Relaxed surfaces of CdZnSi2As4 (I-4)

Miller indices refer to the conventional cell with roughly a = 5.8 Å, c = 11.1 Å. A slab's termination, or an adsorbate's site, needn't be the most stable one. Unless it was free, the lattice is the bulk crystal's, which may come from another functional.

A (110) slab (12 As, 3 Cd, 6 Si and 3 Zn atoms), relaxed in r2SCAN with the first 8 atoms held:
24
Lattice="6.8266 0 0 -1.9805 6.533 0 0 0 24.7645" pbc="T T F"
As -0.874 5.632 11.257
Zn 3.413 0 11.409
Si -0.99 3.266 11.409
As 3.607 2.469 11.561
Cd 0 0 13.443
As 0.157 2.605 13.378
Si 2.423 3.266 13.443
As 2.399 5.627 13.507
As 3.477 2.378 6.797
As -0.922 5.92 7.327
Si 3.177 0.383 7.821
Zn 5.464 3.448 7.765
Cd 2.509 3.122 9.214
As 2.577 5.78 9.325
Si 4.832 6.524 9.347
As 0 2.357 9.474
As 3.542 2.358 15.306
Si 1.419 6.532 15.483
Zn -0.947 3.158 15.563
As -0.805 5.685 15.694
Si 6.57 0.41 17.009
Cd 2.1 3.464 17.167
As 2.487 6.061 17.526
As -0.188 2.478 17.87

A (100) slab (16 As, 4 Cd, 8 Si and 4 Zn atoms), relaxed in r2SCAN:
32
Lattice="5.7517 0 0 0 10.9656 0 0 0 25.7596" pbc="T T F"
As 1.816 4.854 7.189
As 3.688 6.593 7.322
Si 5.734 5.635 8.61
Cd 0.682 10.062 8.686
Si 2.536 8.224 8.751
Zn 2.531 3.269 8.881
As 4.616 3.961 9.868
As 1.478 1.371 10.036
As 4.154 9.5 9.991
As 1.189 6.909 10.164
Si 2.939 0.027 11.376
Si 0.056 2.679 11.441
Cd 2.938 5.383 11.365
Zn 5.614 8.31 11.589
As 4.317 1.387 12.704
As 1.608 9.566 12.803
As 1.268 4.083 12.957
As 4.311 6.87 13.055
Zn 3.014 2.827 14.171
Si 2.82 8.162 14.319
Si 5.689 5.509 14.383
Cd 5.689 10.866 14.395
As 1.687 1.426 15.596
As 1.398 6.853 15.724
As 4.473 4.017 15.769
As 4.012 9.444 15.891
Zn 0.345 8.751 16.879
Si 0.339 2.741 17.009
Si 2.894 0.153 17.15
Cd 2.194 4.579 17.073
As 4.94 1.111 18.438
As 1.059 10.337 18.571

A (102) slab (24 As, 6 Cd, 12 Si and 6 Zn atoms), relaxed in r2SCAN with the first 16 atoms held:
48
Lattice="5.7517 0 0 0 15.8926 0 0 0 24.5294" pbc="T T F"
As 4.467 1.803 11.159
Si 0 3.783 11.241
Zn 0 7.756 11.241
As 4.16 9.66 11.244
Cd 0 11.729 11.241
As 4.252 13.865 11.175
Si 0 15.702 11.241
As 4.376 5.697 11.387
As 1.591 7.668 13.143
Cd 2.876 1.701 13.225
As 1.376 3.837 13.159
Si 2.876 5.675 13.225
Si 2.876 9.648 13.225
Zn 2.876 13.621 13.225
As 1.285 15.525 13.228
As 1.5 11.561 13.371
As 3.992 2.301 6.947
As 4.524 5.98 6.914
As 3.945 13.759 7.067
As 4.155 9.758 7.284
Cd 5.246 0.054 7.608
Si 5.29 3.937 7.762
Si 5.422 7.905 7.838
Zn 5.335 11.91 7.766
Cd 2.963 5.819 9.141
Zn 2.934 1.812 9.181
As 1.586 11.848 9.158
Si 2.947 13.81 9.155
As 1.314 3.773 9.277
As 1.458 7.957 9.25
Si 2.862 9.886 9.266
As 1.487 15.708 9.344
Zn 0.002 3.671 15.22
As 4.183 5.556 15.179
As 4.273 9.689 15.158
As 4.453 13.508 15.156
Si 0.004 15.457 15.222
As 4.476 1.576 15.343
Si 0.055 11.532 15.3
Cd 0.142 7.608 15.382
Si 2.519 1.638 16.498
Si 2.449 5.582 16.725
Zn 2.399 9.482 16.776
Cd 2.482 13.322 16.855
As 1.285 15.7 17.193
As 1.447 3.554 17.296
As 0.946 11.318 17.43
As 1.515 7.363 17.704

A (121) slab (20 As, 5 Cd, 10 Si and 5 Zn atoms), relaxed in r2SCAN with the first 14 atoms held:
40
Lattice="6.8266 0 0 0.4426 10.61 0 0 0 26.4692" pbc="T T F"
Cd 4.846 9.152 11.14
As 5.643 3.017 11.32
Si 3.413 2.339 11.766
As 4.689 6.771 12.199
Si 2.423 6.135 12.392
As 3.297 0.212 12.814
Zn 1.433 9.932 13.019
As 2.447 3.93 13.238
Cd 6.827 3.118 13.645
As 1.24 7.593 13.824
Si 5.836 6.915 14.271
As 6.669 0.737 14.703
Si 4.404 0.101 14.897
As 5.72 4.788 15.318
As 6.887 8.959 7.4
As 5.976 0.838 7.648
As 5.234 5.424 7.939
Si 5.04 7.657 8.101
Zn 3.77 0.774 8.595
As 3.445 9.11 8.785
Cd 2.924 4.812 8.909
Si 1.288 8.447 9.41
As 2.253 2.309 9.656
Si 6.794 1.451 9.831
As 1.25 6.239 10.289
Zn 5.745 5.352 10.452
As 0.455 10.006 10.906
Zn 3.428 3.932 15.498
As 4.795 8.496 15.712
As 3.1 1.553 16.236
Cd 2.261 7.846 16.342
Si 0.879 0.833 16.859
As 2.34 5.267 17.179
Si 6.848 4.791 17.428
Zn 6.275 8.292 17.698
Cd 4.79 1.822 18.094
As 1.411 9.556 18.208
As 0.329 2.608 18.423
As 5.741 6.221 18.95
Si 3.368 6.371 18.991

A (001) slab (24 As, 6 Cd, 12 Si and 6 Zn atoms), relaxed in r2SCAN with the first 20 atoms held:
48
Lattice="5.7517 0 0 0 11.5035 0 0 0 30.8284" pbc="T T F"
As 4.252 1.591 12.673
As 1.5 4.16 12.673
As 4.252 7.343 12.673
As 1.5 9.912 12.673
Zn 2.876 0 13.989
Si 0 2.876 13.989
Zn 2.876 5.752 13.989
Si 0 8.628 13.989
As 1.285 1.376 15.304
As 4.467 4.376 15.304
As 1.285 7.128 15.304
As 4.467 10.127 15.304
Si 0 0 16.73
Cd 2.876 2.876 16.73
Si 0 5.752 16.73
Cd 2.876 8.628 16.73
As 4.376 1.285 18.156
As 1.376 4.467 18.156
As 4.376 7.036 18.156
As 1.376 10.219 18.156
As 0.96 5.016 7.062
As 4.704 6.595 7.073
Si 2.823 5.812 8.441
Zn 0.278 3.416 8.705
Zn 5.316 8.234 8.714
Si 2.021 10.945 8.772
As 1.64 1.576 9.673
As 4.035 4.268 9.813
As 1.606 7.337 9.824
As 4.058 10.081 9.81
Cd 0.017 0.027 11.182
Cd 5.746 5.753 11.203
Si 2.864 2.865 11.263
Si 2.892 8.645 11.274
Si 2.859 5.751 19.438
Zn 0.018 2.874 19.531
Zn 0.02 8.65 19.512
Si 2.877 11.499 19.476
As 1.689 1.496 20.846
As 4.118 4.316 20.781
As 1.718 7.333 20.781
As 4.192 10.084 20.921
Si 3.758 7.987 21.798
Cd 5.431 0.504 22.204
Cd 0.21 5.635 22.153
Si 2.865 2.985 22.305
As 4.678 2.332 23.837
As 1.027 3.75 23.762

A (110) slab (20 As, 5 Cd, 10 Si and 5 Zn atoms), relaxed in r2SCAN with the first 16 atoms held:
40
Lattice="6.8266 0 0 -1.9805 6.533 0 0 0 32.8987" pbc="T T F"
Cd 0 0 13.443
As 0.157 2.605 13.378
Si 2.423 3.266 13.443
As 2.399 5.627 13.507
As 3.53 2.365 15.324
Si 3.413 0 15.476
Zn -0.99 3.266 15.476
As -0.797 5.736 15.629
As 2.58 5.871 17.445
Si 0 0 17.51
Cd 2.423 3.266 17.51
As -0.024 2.36 17.575
As -0.874 5.632 19.391
Zn 3.413 0 19.543
Si -0.99 3.266 19.543
As 3.607 2.469 19.696
As 3.48 2.389 6.778
As -0.937 5.943 7.308
Si 3.161 0.403 7.815
Zn 5.455 3.471 7.766
Cd 2.484 3.151 9.173
Si 6.793 0.015 9.325
As 2.556 5.804 9.331
As -0.015 2.38 9.481
As -0.904 5.655 11.233
Si -0.991 3.288 11.431
Zn 1.406 6.528 11.439
As 3.595 2.485 11.518
As 0.158 2.612 21.531
Si 2.424 3.286 21.56
As 2.379 5.645 21.633
Cd 4.839 6.52 21.592
As 3.528 2.38 23.438
Si 3.388 0.019 23.612
Zn 5.863 3.169 23.709
As -0.811 5.694 23.84
Si 6.56 0.423 25.146
Cd 2.084 3.483 25.295
As 2.472 6.079 25.654
As -0.194 2.489 26.012
